Relaxed surfaces of S2Nb2P3Ni5Si3 (P3m1)

Miller indices refer to the conventional cell with roughly a = 3.3 Å, c = 22.1 Å. A slab's termination, or an adsorbate's site, needn't be the most stable one. Unless it was free, the lattice is the bulk crystal's, which may come from another functional.

A (0001) slab (2 Nb, 5 Ni, 3 P, 2 S and 3 Si atoms), relaxed in RPBE with the first 8 atoms held:
15
Lattice="3.4261 0 0 -1.7131 2.9671 0 0 0 33.2202" pbc="T T F"
S 0 1.978 6.08
Nb 0 0 7.616
P 0 1.978 9.261
Ni 0 0 10.426
Si 1.713 0.989 11.644
Ni 0 0 12.914
Si 0 1.978 14.135
Ni 0 0 15.39
P 1.713 0.989 16.597
Ni 0 0 17.829
Si 0 1.978 19.143
Ni 0 0 20.362
P 1.713 0.989 21.528
Nb 0 0 23.172
S 1.713 0.989 24.704

A (0001) slab with C added as an adsorbate (1 C, 8 Nb, 20 Ni, 12 P, 8 S and 12 Si atoms), relaxed in RPBE with the first 32 atoms held:
61
Lattice="6.8523 0 0 -3.4261 5.9342 0 0 0 33.2202" pbc="T T F"
S 0 1.978 6.08
S 3.426 1.978 6.08
S -1.713 4.945 6.08
S 1.713 4.945 6.08
Nb 0 0 7.616
Nb 3.426 0 7.616
Nb -1.713 2.967 7.616
Nb 1.713 2.967 7.616
P 0 1.978 9.261
P 3.426 1.978 9.261
P -1.713 4.945 9.261
P 1.713 4.945 9.261
Ni 0 0 10.426
Ni 3.426 0 10.426
Ni -1.713 2.967 10.426
Ni 1.713 2.967 10.426
Si 1.713 0.989 11.644
Si 5.139 0.989 11.644
Si 0 3.956 11.644
Si 3.426 3.956 11.644
Ni 0 0 12.914
Ni 3.426 0 12.914
Ni -1.713 2.967 12.914
Ni 1.713 2.967 12.914
Si 0 1.978 14.135
Si 3.426 1.978 14.135
Si -1.713 4.945 14.135
Si 1.713 4.945 14.135
Ni 0 0 15.39
Ni 3.426 0 15.39
Ni -1.713 2.967 15.39
Ni 1.713 2.967 15.39
P 1.713 0.989 16.599
P 5.14 0.989 16.599
P 0 3.956 16.608
P 3.426 3.957 16.599
Ni 0 0 17.826
Ni 3.426 0.007 17.837
Ni 1.719 2.964 17.837
Ni 5.133 2.964 17.837
Si 0 1.977 19.112
Si 3.426 1.978 19.125
Si -1.714 4.945 19.112
Si 1.714 4.945 19.112
Ni 0 0 20.348
Ni -1.705 2.972 20.379
Ni 1.705 2.972 20.379
Ni 0 5.925 20.379
P 1.726 0.996 21.543
P 5.127 0.996 21.543
P 3.426 3.942 21.543
P 0 3.956 21.585
Nb 0 0 23.087
Nb -1.679 2.987 23.195
Nb 1.679 2.987 23.195
Nb 0 5.895 23.195
S 0 3.956 24.749
S 1.62 0.935 24.802
S 5.232 0.935 24.802
S 3.426 4.064 24.802
C 0 0 25.381

A (0001) slab with C added as an adsorbate (1 C, 8 Nb, 20 Ni, 12 P, 8 S and 12 Si atoms), relaxed in RPBE with the first 32 atoms held:
61
Lattice="6.8523 0 0 -3.4261 5.9342 0 0 0 33.2202" pbc="T T F"
S 1.713 0.989 6.079
S 5.139 0.989 6.079
S 0 3.956 6.079
S 3.426 3.956 6.079
Nb 0 0 7.613
Nb 3.426 0 7.613
Nb -1.713 2.967 7.613
Nb 1.713 2.967 7.613
P 1.713 0.989 9.255
P 5.139 0.989 9.255
P 0 3.956 9.255
P 3.426 3.956 9.255
Ni 0 0 10.426
Ni 3.426 0 10.426
Ni -1.713 2.967 10.426
Ni 1.713 2.967 10.426
Si 0 1.978 11.627
Si 3.426 1.978 11.627
Si -1.713 4.945 11.627
Si 1.713 4.945 11.627
Ni 0 0 12.925
Ni 3.426 0 12.925
Ni -1.713 2.967 12.925
Ni 1.713 2.967 12.925
P 1.713 0.989 14.146
P 5.139 0.989 14.146
P 0 3.956 14.146
P 3.426 3.956 14.146
Ni 0 0 15.33
Ni 3.426 0 15.33
Ni -1.713 2.967 15.33
Ni 1.713 2.967 15.33
Si 0 1.956 16.545
Si -1.732 4.956 16.545
Si 1.732 4.956 16.545
Si 3.426 1.978 16.807
Ni 0 0 17.828
Ni -1.551 3.061 17.872
Ni 1.551 3.061 17.872
Ni 0 5.747 17.872
Si 1.728 0.997 19.032
Si 5.125 0.997 19.032
Si 3.426 3.939 19.032
Si 0 3.956 19.386
Ni 0 0 20.34
Ni 3.426 0.094 20.402
Ni 1.794 2.92 20.402
Ni 5.058 2.92 20.402
P 0 1.997 21.524
P -1.697 4.936 21.524
P 1.697 4.936 21.524
P 3.426 1.978 21.673
Nb 0 0 23.092
Nb 3.426 0.028 23.22
Nb 1.737 2.953 23.22
Nb 5.115 2.953 23.22
S 0 1.874 24.809
S 3.426 1.978 24.776
S -1.803 4.997 24.809
S 1.803 4.997 24.809
C 0 0 25.391

A (0001) slab with C added as an adsorbate (1 C, 8 Nb, 20 Ni, 12 P, 8 S and 12 Si atoms), relaxed in RPBE with the first 32 atoms held:
61
Lattice="6.8523 0 0 -3.4261 5.9342 0 0 0 33.2202" pbc="T T F"
S 0 1.978 6.08
S 3.426 1.978 6.08
S -1.713 4.945 6.08
S 1.713 4.945 6.08
Nb 0 0 7.616
Nb 3.426 0 7.616
Nb -1.713 2.967 7.616
Nb 1.713 2.967 7.616
P 0 1.978 9.261
P 3.426 1.978 9.261
P -1.713 4.945 9.261
P 1.713 4.945 9.261
Ni 0 0 10.426
Ni 3.426 0 10.426
Ni -1.713 2.967 10.426
Ni 1.713 2.967 10.426
Si 1.713 0.989 11.644
Si 5.139 0.989 11.644
Si 0 3.956 11.644
Si 3.426 3.956 11.644
Ni 0 0 12.914
Ni 3.426 0 12.914
Ni -1.713 2.967 12.914
Ni 1.713 2.967 12.914
Si 0 1.978 14.135
Si 3.426 1.978 14.135
Si -1.713 4.945 14.135
Si 1.713 4.945 14.135
Ni 0 0 15.39
Ni 3.426 0 15.39
Ni -1.713 2.967 15.39
Ni 1.713 2.967 15.39
P 3.426 3.956 16.55
P 1.716 0.988 16.626
P 5.137 0.988 16.626
P 0 3.959 16.626
Ni 1.755 2.991 17.835
Ni 5.097 2.991 17.835
Ni 3.426 5.886 17.835
Ni 3.426 0 17.852
Si 0 1.978 19.023
Si 3.426 1.989 19.137
Si -1.723 4.94 19.137
Si 1.723 4.94 19.137
Ni 0 0.048 20.368
Ni 3.426 0 20.367
Ni -1.671 2.943 20.368
Ni 1.671 2.943 20.368
P 1.736 0.976 21.51
P 5.117 0.976 21.51
P 0 3.982 21.51
P 3.426 3.956 21.463
C 0 1.978 23.08
Nb 3.426 0 23.211
Nb 1.804 3.02 23.193
Nb 5.048 3.02 23.193
Nb 3.426 5.829 23.193
S 1.759 0.962 24.763
S 5.093 0.962 24.763
S 0 4.009 24.763
S 3.426 3.956 24.841

A (0001) slab with CH3 added as an adsorbate (1 C, 3 H, 8 Nb, 20 Ni, 12 P, 8 S and 12 Si atoms), relaxed in RPBE with the first 32 atoms held:
64
Lattice="6.8523 0 0 -3.4261 5.9342 0 0 0 33.2202" pbc="T T F"
S 1.713 0.989 6.079
S 5.139 0.989 6.079
S 0 3.956 6.079
S 3.426 3.956 6.079
Nb 0 0 7.613
Nb 3.426 0 7.613
Nb -1.713 2.967 7.613
Nb 1.713 2.967 7.613
P 1.713 0.989 9.255
P 5.139 0.989 9.255
P 0 3.956 9.255
P 3.426 3.956 9.255
Ni 0 0 10.426
Ni 3.426 0 10.426
Ni -1.713 2.967 10.426
Ni 1.713 2.967 10.426
Si 0 1.978 11.627
Si 3.426 1.978 11.627
Si -1.713 4.945 11.627
Si 1.713 4.945 11.627
Ni 0 0 12.925
Ni 3.426 0 12.925
Ni -1.713 2.967 12.925
Ni 1.713 2.967 12.925
P 1.713 0.989 14.146
P 5.139 0.989 14.146
P 0 3.956 14.146
P 3.426 3.956 14.146
Ni 0 0 15.33
Ni 3.426 0 15.33
Ni -1.713 2.967 15.33
Ni 1.713 2.967 15.33
Si 3.426 1.959 16.547
Si -1.697 4.955 16.547
Si 1.696 4.955 16.546
Si 0 1.978 16.796
Ni 3.426 0 17.824
Ni 1.866 3.056 17.865
Ni 4.986 3.055 17.865
Ni 3.425 5.757 17.865
Si 1.7 0.997 19.036
Si 5.151 0.996 19.037
Si 0 3.942 19.038
Si 3.427 3.956 19.387
Ni 3.425 0 20.333
Ni 0 0.095 20.38
Ni -1.63 2.919 20.38
Ni 1.631 2.92 20.38
P 3.426 1.978 21.498
P -1.713 4.945 21.498
P 1.713 4.945 21.498
P 0.001 1.978 21.693
Nb 3.426 0 23.137
Nb 1.782 3.007 23.171
Nb 5.071 3.007 23.17
Nb 3.426 5.855 23.17
S 0 1.978 24.647
S 3.427 1.968 24.725
S -1.704 4.95 24.725
S 1.704 4.951 24.725
C -0.004 1.978 26.471
H 0.897 1.455 26.809
H 5.943 1.459 26.803
H -0.003 3.021 26.805

A (0001) slab with CH3 added as an adsorbate (1 C, 3 H, 8 Nb, 20 Ni, 12 P, 8 S and 12 Si atoms), relaxed in RPBE with the first 32 atoms held:
64
Lattice="6.8523 0 0 -3.4261 5.9342 0 0 0 33.2202" pbc="T T F"
S 0 1.978 6.08
S 3.426 1.978 6.08
S -1.713 4.945 6.08
S 1.713 4.945 6.08
Nb 0 0 7.616
Nb 3.426 0 7.616
Nb -1.713 2.967 7.616
Nb 1.713 2.967 7.616
P 0 1.978 9.261
P 3.426 1.978 9.261
P -1.713 4.945 9.261
P 1.713 4.945 9.261
Ni 0 0 10.426
Ni 3.426 0 10.426
Ni -1.713 2.967 10.426
Ni 1.713 2.967 10.426
Si 1.713 0.989 11.644
Si 5.139 0.989 11.644
Si 0 3.956 11.644
Si 3.426 3.956 11.644
Ni 0 0 12.914
Ni 3.426 0 12.914
Ni -1.713 2.967 12.914
Ni 1.713 2.967 12.914
Si 0 1.978 14.135
Si 3.426 1.978 14.135
Si -1.713 4.945 14.135
Si 1.713 4.945 14.135
Ni 0 0 15.39
Ni 3.426 0 15.39
Ni -1.713 2.967 15.39
Ni 1.713 2.967 15.39
P 5.138 0.988 16.565
P -0.001 3.956 16.565
P 3.425 3.956 16.565
P 1.712 0.988 16.674
Ni 1.711 3.041 17.84
Ni 5.138 2.966 17.812
Ni 0.063 5.895 17.84
Ni 3.359 5.895 17.84
Si -0.002 1.976 19.085
Si 3.424 1.977 19.084
Si -1.716 4.944 19.085
Si 1.71 4.944 19.251
Ni 5.136 2.965 20.329
Ni 0.048 0.028 20.362
Ni 3.373 0.028 20.362
Ni 1.711 2.907 20.362
P 5.137 0.989 21.501
P -0.004 3.954 21.502
P 3.425 3.954 21.501
P 1.711 0.988 21.651
Nb 5.136 2.965 23.129
Nb 1.71 3.044 23.153
Nb 0.065 5.894 23.153
Nb 3.357 5.894 23.153
S 1.711 0.988 24.627
S 5.137 0.994 24.714
S -0.009 3.951 24.714
S 3.43 3.951 24.714
C 1.71 0.987 26.452
H 0.807 1.509 26.785
H 2.613 1.509 26.786
H -1.716 5.879 26.785

A (0001) slab (8 Nb, 20 Ni, 12 P, 8 S and 12 Si atoms), relaxed in RPBE with the first 32 atoms held:
60
Lattice="6.8523 0 0 -3.4261 5.9342 0 0 0 33.2202" pbc="T T F"
S 1.713 0.989 6.079
S 5.139 0.989 6.079
S 0 3.956 6.079
S 3.426 3.956 6.079
Nb 0 0 7.613
Nb 3.426 0 7.613
Nb -1.713 2.967 7.613
Nb 1.713 2.967 7.613
P 1.713 0.989 9.255
P 5.139 0.989 9.255
P 0 3.956 9.255
P 3.426 3.956 9.255
Ni 0 0 10.426
Ni 3.426 0 10.426
Ni -1.713 2.967 10.426
Ni 1.713 2.967 10.426
Si 0 1.978 11.627
Si 3.426 1.978 11.627
Si -1.713 4.945 11.627
Si 1.713 4.945 11.627
Ni 0 0 12.925
Ni 3.426 0 12.925
Ni -1.713 2.967 12.925
Ni 1.713 2.967 12.925
P 1.713 0.989 14.146
P 5.139 0.989 14.146
P 0 3.956 14.146
P 3.426 3.956 14.146
Ni 0 0 15.33
Ni 3.426 0 15.33
Ni -1.713 2.967 15.33
Ni 1.713 2.967 15.33
Si 3.426 1.959 16.558
Si -1.697 4.955 16.558
Si 1.696 4.955 16.56
Si 0 1.978 16.791
Ni 3.425 0 17.833
Ni 1.847 3.043 17.857
Ni 5.006 3.044 17.857
Ni 3.427 5.781 17.857
Si 1.701 0.996 19.064
Si 5.151 0.996 19.063
Si 0 3.942 19.063
Si 3.426 3.956 19.354
Ni 3.427 0 20.353
Ni 0 0.07 20.381
Ni -1.652 2.932 20.381
Ni 1.652 2.932 20.381
P 3.426 1.982 21.514
P -1.716 4.943 21.514
P 1.717 4.943 21.514
P 0 1.978 21.614
Nb 3.426 0 23.172
Nb 1.72 2.971 23.19
Nb 5.132 2.971 23.19
Nb 3.426 5.926 23.19
S 0 1.978 24.73
S 3.426 1.97 24.713
S -1.706 4.949 24.713
S 1.706 4.949 24.713
